Relaxed structures from a DFT study of O on C's site next to S on C's site in SiC (P63mc); 4H polytype

They can include metastable forms, forms that only their symmetry keeps from distorting, and reference structures, such as a clean host or a free molecule. Many lattices were held, and may come from another functional. Learned potentials proposed many of the starting structures, and made any amorphous part.

A supercell with the defect (78 C, 1 O, 1 S and 80 Si atoms, charge +1, net moment 1 μB), relaxed in r2SCAN:
160
Lattice="-6.1558 10.6622 0 7.6948 -2.6655 -10.0772 -12.3116 -5.3311 0" pbc="T T T"
Si -3.082 -5.339 -10.063
Si -4.608 -2.665 -10.075
Si -1.543 -2.669 -10.072
Si -9.23 0.005 -10.073
Si -6.15 0.003 -10.074
Si -3.073 0 -10.07
Si 0.008 -0.005 -10.06
Si -4.609 2.667 -10.076
Si -1.526 2.67 -10.069
Si 1.553 2.667 -10.063
C -6.21 -5.313 -8.221
C -7.707 -2.656 -8.191
C -4.618 -2.68 -8.183
C -1.556 -2.684 -8.179
C 1.53 -2.668 -8.19
C 4.591 -2.652 -8.215
C -9.236 0.012 -8.182
C -6.152 -0.003 -8.189
C -3.086 -0.01 -8.185
C -0.013 -0.007 -8.177
C 3.048 0.006 -8.199
C -10.77 2.668 -8.228
C -7.686 2.668 -8.194
C -4.613 2.664 -8.189
C -1.541 2.663 -8.183
C 1.535 2.669 -8.178
C -6.154 5.325 -8.198
C -3.075 5.333 -8.187
C -0.003 5.313 -8.207
C -3.101 -5.36 -8.15
Si -0.009 7.103 -7.815
Si -4.697 -6.224 -7.699
Si -0.01 -3.565 -7.561
Si -6.178 -3.543 -7.577
Si -7.698 -0.881 -7.564
Si -4.622 -0.903 -7.554
Si -1.554 -0.905 -7.554
Si 1.519 -0.892 -7.561
Si 4.566 -0.873 -7.584
Si -9.228 1.794 -7.563
Si -6.147 1.77 -7.561
Si -3.08 1.766 -7.559
Si -0.006 1.772 -7.555
Si 3.069 1.78 -7.564
Si -4.614 4.439 -7.559
Si -1.546 4.433 -7.567
Si 1.542 4.446 -7.562
Si -3.097 7.106 -7.568
Si -3.09 -3.589 -7.531
Si -7.68 4.435 -7.542
O -11.339 4.323 -5.965
C -7.811 -6.196 -5.677
C -6.179 -3.568 -5.683
C -9.249 -3.547 -5.667
C -10.761 -0.897 -5.662
C -7.708 -0.873 -5.669
C -4.622 -0.935 -5.662
C -1.566 -0.925 -5.659
C 1.498 -0.891 -5.665
C -6.115 1.748 -5.665
C -3.078 1.749 -5.665
C -9.194 1.833 -5.678
C -0.009 1.767 -5.66
C -7.549 4.424 -5.663
C -4.572 4.432 -5.664
C -1.547 4.414 -5.665
C -6.165 7.098 -5.664
C -3.12 7.101 -5.665
C -3.103 -3.67 -5.63
S -12.252 1.826 -5.638
Si -6.313 -5.303 -5.079
Si -4.617 -2.716 -5.031
Si -1.56 -2.711 -5.029
Si -7.715 -2.649 -5.043
Si -9.237 0.039 -5.034
Si -6.147 -0.022 -5.039
Si -3.093 -0.029 -5.041
Si -0.033 -0.016 -5.039
Si 2.997 0.027 -5.036
Si -1.554 2.628 -5.036
Si 1.536 2.648 -5.035
Si -7.61 2.661 -5.036
Si -4.596 2.654 -5.038
Si -0.002 5.108 -4.956
Si -6.086 5.333 -5.031
Si -3.069 5.321 -5.028
Si -4.662 8.001 -5.036
Si -1.762 8.106 -4.954
Si -10.291 3.155 -4.921
Si -9.049 5.199 -4.888
C -9.24 -5.325 -3.152
C -7.696 -2.659 -3.157
C -9.231 0.016 -3.152
C -6.155 -0.005 -3.153
C -3.083 -0.007 -3.154
C -0.002 0.004 -3.151
C -4.609 2.665 -3.153
C -12.284 5.322 -3.21
C -10.772 -2.66 -3.149
C -4.616 -2.674 -3.15
C -12.308 -0.005 -3.126
C -13.863 2.679 -3.123
C -10.744 2.727 -3.139
C -7.675 2.671 -3.139
C -1.539 2.665 -3.15
C -6.128 5.337 -3.14
C -3.068 5.335 -3.147
C -7.685 7.998 -3.143
C -4.616 8.001 -3.148
C -9.161 5.365 -3.035
Si -10.774 -4.435 -2.517
Si -7.692 -4.434 -2.535
Si -12.308 -1.795 -2.493
Si -9.234 -1.769 -2.515
Si -6.151 -1.777 -2.52
Si -3.076 -1.782 -2.524
Si -13.855 0.886 -2.505
Si -10.756 0.916 -2.533
Si -7.684 0.893 -2.511
Si -4.619 0.887 -2.526
Si -1.546 0.884 -2.527
Si -15.411 3.571 -2.491
Si -12.298 3.569 -2.519
Si -9.189 3.58 -2.454
Si -6.138 3.559 -2.51
Si -3.078 3.554 -2.52
Si -10.741 6.224 -2.516
Si -7.646 6.243 -2.473
Si -4.605 6.224 -2.508
Si -6.154 8.891 -2.522
C -10.76 -4.44 -0.631
C -12.31 -1.78 -0.612
C -9.235 -1.78 -0.619
C -6.15 -1.776 -0.627
C -13.843 0.89 -0.619
C -10.77 0.897 -0.635
C -7.696 0.886 -0.618
C -4.624 0.894 -0.634
C -1.544 0.893 -0.639
C -15.386 3.56 -0.612
C -12.305 3.559 -0.63
C -9.217 3.552 -0.584
C -6.155 3.561 -0.618
C -3.085 3.563 -0.633
C -13.835 6.218 -0.642
C -10.767 6.216 -0.624
C -7.667 6.224 -0.595
C -4.609 6.229 -0.618
C -9.23 8.883 -0.63
C -6.146 8.888 -0.632
Si -7.688 -2.665 -0.006
Si -15.391 0.006 0.001
Si -6.159 -0.001 -0.002
Si -3.09 0.006 -0.04
Si 0.006 0.012 -0.042
Si -4.625 2.671 -0.008
Si -1.554 2.671 -0.024
Si -15.376 5.338 -0.002
Si -10.77 7.995 -0.005
Si -7.688 7.994 -0.021

A supercell with the defect (46 C, 1 O, 1 S and 48 Si atoms, charge +1, net moment 1 μB), relaxed in r2SCAN:
96
Lattice="9.2337 5.3311 0 -9.2337 5.3311 0 0 5.3311 10.0772" pbc="T T T"
Si 0.009 0.012 0.004
Si 1.545 2.682 0.009
Si -6.157 5.339 0.004
Si -0.01 5.329 0.003
Si -1.532 8 0.002
Si 1.538 7.997 0.02
C -1.54 2.665 1.84
C -3.134 5.35 1.84
C 1.534 2.679 1.892
C -6.184 5.329 1.887
C -0.039 5.302 1.928
C 3.073 5.337 1.886
C 6.147 5.307 1.861
C -4.632 7.998 1.881
C -1.545 7.988 1.897
C 1.52 7.983 1.912
C 4.593 8.002 1.862
C -0.014 10.674 1.896
Si 6.144 7.096 2.286
Si -1.635 4.436 2.382
Si 0.004 1.789 2.514
Si 1.545 4.443 2.536
Si 4.605 4.436 2.508
Si -4.659 4.451 2.492
Si -6.168 7.105 2.516
Si -3.096 7.114 2.496
Si 3.059 7.102 2.52
Si -1.537 9.765 2.514
Si 1.513 9.77 2.524
Si -0.016 7.077 2.552
O -2.093 4.297 4.08
C 1.666 4.437 4.41
C -0.017 7.002 4.447
C -6.15 7.091 4.41
C -3.082 7.081 4.39
C 3.045 7.106 4.417
C -4.604 9.742 4.407
C -1.518 9.726 4.413
C 1.485 9.77 4.416
C 4.519 9.794 4.399
C 0.028 12.49 4.397
S 6.232 7.138 4.451
Si -3.21 5.346 4.995
Si -1.524 7.932 5.047
Si -7.642 8.011 5.048
Si -4.628 7.966 5.037
Si -0.021 10.697 5.04
Si 3.002 10.673 5.044
Si 3.124 5.334 5.054
Si 1.486 7.977 5.054
Si 4.401 8.109 5.121
Si -3.063 10.413 5.123
Si 0.161 5.208 5.198
Si 8.19 8.481 5.184
C -4.61 7.996 6.918
C -1.531 7.991 6.926
C 1.545 8.011 6.935
C 4.609 8.012 6.948
C 6.187 10.648 6.866
C -6.137 10.673 6.936
C -3.064 10.655 6.949
C 0.002 10.683 6.922
C 3.072 10.671 6.927
C 1.556 13.336 6.942
C 0.076 5.37 7.047
C -1.511 13.383 6.95
Si -1.508 6.221 7.549
Si 0.003 8.899 7.547
Si 6.167 8.895 7.55
Si -1.522 11.582 7.543
Si 4.618 11.553 7.534
Si 1.578 6.258 7.609
Si -6.15 8.889 7.561
Si -3.071 8.867 7.562
Si 3.061 8.911 7.576
Si -4.616 11.556 7.559
Si 1.541 11.571 7.571
Si 0.042 14.247 7.617
C -1.543 6.216 9.44
C -3.08 8.888 9.443
C 0.007 8.895 9.44
C 6.157 8.883 9.44
C -4.624 11.563 9.439
C -1.539 11.563 9.443
C 4.622 11.552 9.43
C 1.556 6.244 9.488
C -6.163 8.895 9.454
C 3.076 8.9 9.459
C 1.532 11.556 9.47
C 0.012 14.224 9.494
Si -4.63 8.005 10.037
Si -1.527 8.001 10.023
Si 6.156 10.65 10.039
Si -3.092 10.677 10.035
Si 4.613 8.004 10.066
Si 3.078 10.671 10.072

A supercell with the defect (78 C, 1 O, 1 S and 80 Si atoms, charge +1, net moment 1 μB), relaxed in PBEsol:
160
Lattice="-6.1558 10.6622 0 7.6948 -2.6655 -10.0772 -12.3116 -5.3311 0" pbc="T T T"
Si -3.08 -5.338 -10.063
Si -7.695 -2.659 -10.076
Si -4.606 -2.664 -10.074
Si -1.542 -2.668 -10.072
Si -9.229 0.005 -10.073
Si -6.149 0.003 -10.073
Si -3.073 0 -10.069
Si 0.01 -0.005 -10.06
Si -4.607 2.668 -10.074
Si -1.525 2.671 -10.069
Si 1.555 2.667 -10.063
C -6.21 -5.311 -8.222
C -7.708 -2.655 -8.191
C -4.617 -2.679 -8.183
C -1.557 -2.683 -8.179
C 1.529 -2.668 -8.19
C 4.589 -2.65 -8.214
C -9.237 0.012 -8.182
C -6.152 -0.003 -8.189
C -3.087 -0.01 -8.185
C -0.013 -0.007 -8.176
C 3.048 0.007 -8.199
C -10.766 2.668 -8.228
C -7.685 2.668 -8.194
C -4.613 2.664 -8.188
C -1.541 2.663 -8.183
C 1.535 2.668 -8.178
C -6.154 5.325 -8.198
C -3.076 5.333 -8.188
C -0.003 5.312 -8.205
C -3.099 -5.36 -8.149
Si -0.01 7.105 -7.816
Si -4.696 -6.222 -7.702
Si -0.01 -3.564 -7.562
Si -6.177 -3.541 -7.577
Si -7.697 -0.881 -7.564
Si -4.622 -0.902 -7.554
Si -1.555 -0.904 -7.553
Si 1.519 -0.892 -7.561
Si 4.568 -0.873 -7.583
Si -9.226 1.793 -7.565
Si -6.147 1.77 -7.561
Si -3.08 1.766 -7.559
Si -0.006 1.772 -7.555
Si 3.07 1.779 -7.564
Si -4.614 4.439 -7.559
Si -1.546 4.433 -7.567
Si 1.542 4.445 -7.562
Si -3.098 7.107 -7.569
Si -3.091 -3.587 -7.532
Si -7.681 4.435 -7.544
O -11.337 4.318 -5.969
C -7.811 -6.196 -5.68
C -6.179 -3.566 -5.684
C -9.249 -3.547 -5.667
C -10.759 -0.898 -5.664
C -7.709 -0.874 -5.669
C -4.623 -0.936 -5.662
C -1.568 -0.927 -5.659
C 1.497 -0.892 -5.666
C -6.115 1.746 -5.666
C -3.079 1.748 -5.665
C -9.197 1.829 -5.679
C -0.01 1.766 -5.661
C -7.555 4.422 -5.665
C -4.574 4.431 -5.664
C -1.549 4.415 -5.667
C -6.169 7.097 -5.666
C -3.122 7.098 -5.667
C -3.107 -3.672 -5.631
S -12.24 1.833 -5.631
Si -6.314 -5.299 -5.075
Si -4.618 -2.714 -5.032
Si -1.563 -2.713 -5.029
Si -7.715 -2.65 -5.042
Si -9.237 0.037 -5.035
Si -6.147 -0.023 -5.039
Si -3.094 -0.029 -5.041
Si -0.036 -0.017 -5.039
Si 2.995 0.027 -5.035
Si -1.554 2.629 -5.037
Si 1.535 2.647 -5.036
Si -7.611 2.659 -5.038
Si -4.597 2.654 -5.038
Si -0.002 5.105 -4.954
Si -6.088 5.333 -5.031
Si -3.07 5.322 -5.028
Si -4.663 8.001 -5.036
Si -1.764 8.107 -4.952
Si -10.297 3.146 -4.919
Si -9.055 5.207 -4.891
C -9.239 -5.326 -3.152
C -7.695 -2.659 -3.156
C -9.231 0.014 -3.152
C -6.156 -0.004 -3.152
C -3.084 -0.007 -3.154
C -0.001 0.004 -3.151
C -4.61 2.665 -3.153
C -12.282 5.321 -3.209
C -10.771 -2.66 -3.15
C -4.617 -2.673 -3.149
C -12.308 -0.004 -3.122
C -13.861 2.678 -3.119
C -10.746 2.722 -3.137
C -7.679 2.671 -3.142
C -1.539 2.666 -3.149
C -6.13 5.337 -3.141
C -3.068 5.335 -3.147
C -7.686 7.998 -3.144
C -4.616 8 -3.149
C -9.164 5.364 -3.035
Si -10.773 -4.435 -2.518
Si -7.69 -4.435 -2.536
Si -12.308 -1.796 -2.493
Si -9.233 -1.77 -2.515
Si -6.151 -1.777 -2.52
Si -3.076 -1.782 -2.524
Si -13.855 0.886 -2.503
Si -10.756 0.915 -2.532
Si -7.685 0.893 -2.511
Si -4.619 0.888 -2.526
Si -1.546 0.885 -2.527
Si -15.411 3.57 -2.491
Si -12.299 3.568 -2.516
Si -9.191 3.579 -2.453
Si -6.14 3.559 -2.511
Si -3.079 3.554 -2.521
Si -10.743 6.224 -2.514
Si -7.645 6.244 -2.473
Si -4.605 6.224 -2.508
Si -6.153 8.891 -2.523
C -10.757 -4.438 -0.632
C -12.308 -1.779 -0.611
C -9.233 -1.779 -0.619
C -6.148 -1.776 -0.627
C -13.842 0.89 -0.618
C -10.768 0.897 -0.635
C -7.696 0.887 -0.618
C -4.624 0.895 -0.634
C -1.542 0.895 -0.638
C -15.385 3.56 -0.612
C -12.304 3.559 -0.628
C -9.217 3.552 -0.583
C -6.156 3.561 -0.619
C -3.085 3.564 -0.634
C -13.833 6.218 -0.643
C -10.766 6.217 -0.623
C -7.666 6.225 -0.594
C -4.608 6.229 -0.618
C -9.229 8.884 -0.63
C -6.145 8.889 -0.632
Si -7.686 -2.665 -0.007
Si -6.159 0 -0.002
Si -3.088 0.007 -0.039
Si 0.009 0.012 -0.045
Si -4.625 2.672 -0.008
Si -1.553 2.673 -0.026
Si -15.374 5.338 -0.003
Si -10.769 7.996 -0.004
Si -7.687 7.995 -0.021

A supercell with the defect (78 C, 1 O, 1 S and 80 Si atoms, charge +1, net moment 1 μB), relaxed in RPBE:
160
Lattice="-6.1558 10.6622 0 7.6948 -2.6655 -10.0772 -12.3116 -5.3311 0" pbc="T T T"
Si -3.081 -5.339 -10.064
Si -4.607 -2.665 -10.074
Si -1.543 -2.669 -10.071
Si -9.229 0.004 -10.073
Si -6.15 0.003 -10.073
Si -3.074 0 -10.069
Si 0.009 -0.006 -10.06
Si -4.609 2.667 -10.075
Si -1.526 2.671 -10.07
Si 1.554 2.667 -10.063
C -3.097 -5.359 -8.151
C -6.211 -5.31 -8.222
C -7.708 -2.655 -8.191
C -4.617 -2.68 -8.182
C -1.557 -2.683 -8.178
C 1.529 -2.668 -8.19
C 4.588 -2.65 -8.214
C -9.237 0.012 -8.182
C -6.152 -0.003 -8.189
C -3.087 -0.01 -8.185
C -0.014 -0.007 -8.177
C 3.048 0.007 -8.199
C -10.766 2.668 -8.228
C -7.685 2.667 -8.194
C -4.613 2.664 -8.188
C -1.542 2.663 -8.183
C 1.535 2.668 -8.178
C -6.154 5.325 -8.198
C -3.076 5.333 -8.188
C -0.003 5.311 -8.205
Si -0.01 7.104 -7.819
Si -4.693 -6.221 -7.708
Si -0.01 -3.565 -7.562
Si -6.178 -3.541 -7.577
Si -7.697 -0.881 -7.564
Si -4.622 -0.903 -7.554
Si -1.555 -0.904 -7.553
Si 1.519 -0.892 -7.561
Si 4.567 -0.872 -7.583
Si -9.226 1.793 -7.564
Si -6.147 1.77 -7.561
Si -3.08 1.766 -7.559
Si -0.006 1.772 -7.556
Si 3.07 1.78 -7.564
Si -4.614 4.439 -7.559
Si -1.546 4.433 -7.568
Si 1.543 4.446 -7.562
Si -3.098 7.107 -7.569
Si -3.09 -3.587 -7.531
Si -7.681 4.435 -7.544
O -11.326 4.333 -5.964
C -7.81 -6.195 -5.679
C -6.179 -3.563 -5.683
C -9.248 -3.547 -5.668
C -10.759 -0.898 -5.664
C -7.708 -0.873 -5.669
C -4.622 -0.936 -5.662
C -1.568 -0.928 -5.66
C 1.497 -0.892 -5.666
C -6.115 1.747 -5.666
C -3.078 1.749 -5.665
C -9.195 1.826 -5.679
C -0.01 1.766 -5.661
C -7.552 4.423 -5.667
C -4.573 4.431 -5.665
C -1.549 4.416 -5.668
C -6.168 7.097 -5.666
C -3.121 7.099 -5.667
C -3.107 -3.676 -5.63
S -12.24 1.833 -5.633
Si -6.315 -5.296 -5.073
Si -4.617 -2.715 -5.032
Si -1.563 -2.714 -5.03
Si -7.715 -2.649 -5.042
Si -9.236 0.037 -5.035
Si -6.147 -0.023 -5.039
Si -3.094 -0.029 -5.041
Si -0.035 -0.017 -5.039
Si 2.995 0.027 -5.035
Si -1.554 2.63 -5.037
Si 1.535 2.648 -5.036
Si -7.612 2.659 -5.038
Si -4.596 2.654 -5.039
Si -0.002 5.107 -4.955
Si -6.087 5.334 -5.032
Si -3.07 5.322 -5.028
Si -4.662 8.001 -5.036
Si -1.762 8.106 -4.953
Si -10.287 3.146 -4.914
Si -9.052 5.201 -4.889
C -9.239 -5.326 -3.152
C -7.696 -2.659 -3.156
C -9.231 0.014 -3.152
C -6.156 -0.004 -3.152
C -3.084 -0.007 -3.154
C -0.001 0.004 -3.151
C -4.61 2.665 -3.153
C -12.283 5.323 -3.207
C -10.771 -2.66 -3.15
C -4.617 -2.673 -3.149
C -12.308 -0.004 -3.123
C -13.861 2.678 -3.119
C -10.747 2.721 -3.135
C -7.679 2.671 -3.141
C -1.539 2.666 -3.15
C -6.13 5.337 -3.141
C -3.068 5.335 -3.147
C -7.686 7.999 -3.144
C -4.616 8 -3.149
C -9.165 5.366 -3.034
Si -10.773 -4.435 -2.518
Si -7.691 -4.435 -2.535
Si -12.308 -1.795 -2.494
Si -9.234 -1.77 -2.514
Si -6.151 -1.777 -2.52
Si -3.076 -1.782 -2.523
Si -13.855 0.886 -2.503
Si -10.756 0.915 -2.53
Si -7.685 0.893 -2.511
Si -4.619 0.888 -2.526
Si -1.546 0.885 -2.528
Si -15.411 3.57 -2.491
Si -12.299 3.568 -2.516
Si -9.191 3.579 -2.454
Si -6.14 3.559 -2.511
Si -3.079 3.554 -2.521
Si -10.744 6.225 -2.514
Si -7.645 6.244 -2.472
Si -4.605 6.224 -2.508
Si -6.154 8.891 -2.523
C -10.758 -4.44 -0.632
C -12.309 -1.78 -0.612
C -9.234 -1.78 -0.619
C -6.149 -1.776 -0.628
C -13.842 0.889 -0.618
C -10.769 0.896 -0.634
C -7.697 0.886 -0.618
C -4.624 0.895 -0.634
C -1.544 0.894 -0.639
C -15.386 3.56 -0.612
C -12.305 3.559 -0.628
C -9.218 3.552 -0.583
C -6.156 3.56 -0.619
C -3.085 3.564 -0.634
C -13.834 6.218 -0.642
C -10.767 6.216 -0.623
C -7.667 6.224 -0.594
C -4.609 6.228 -0.619
C -9.23 8.883 -0.63
C -6.145 8.888 -0.633
Si -7.687 -2.665 -0.007
Si -15.391 0.006 0.001
Si -6.159 0 -0.002
Si -3.088 0.006 -0.039
Si 0.006 0.012 -0.044
Si -4.625 2.672 -0.008
Si -1.553 2.672 -0.026
Si -15.375 5.337 -0.003
Si -10.77 7.996 -0.005
Si -7.687 7.996 -0.021
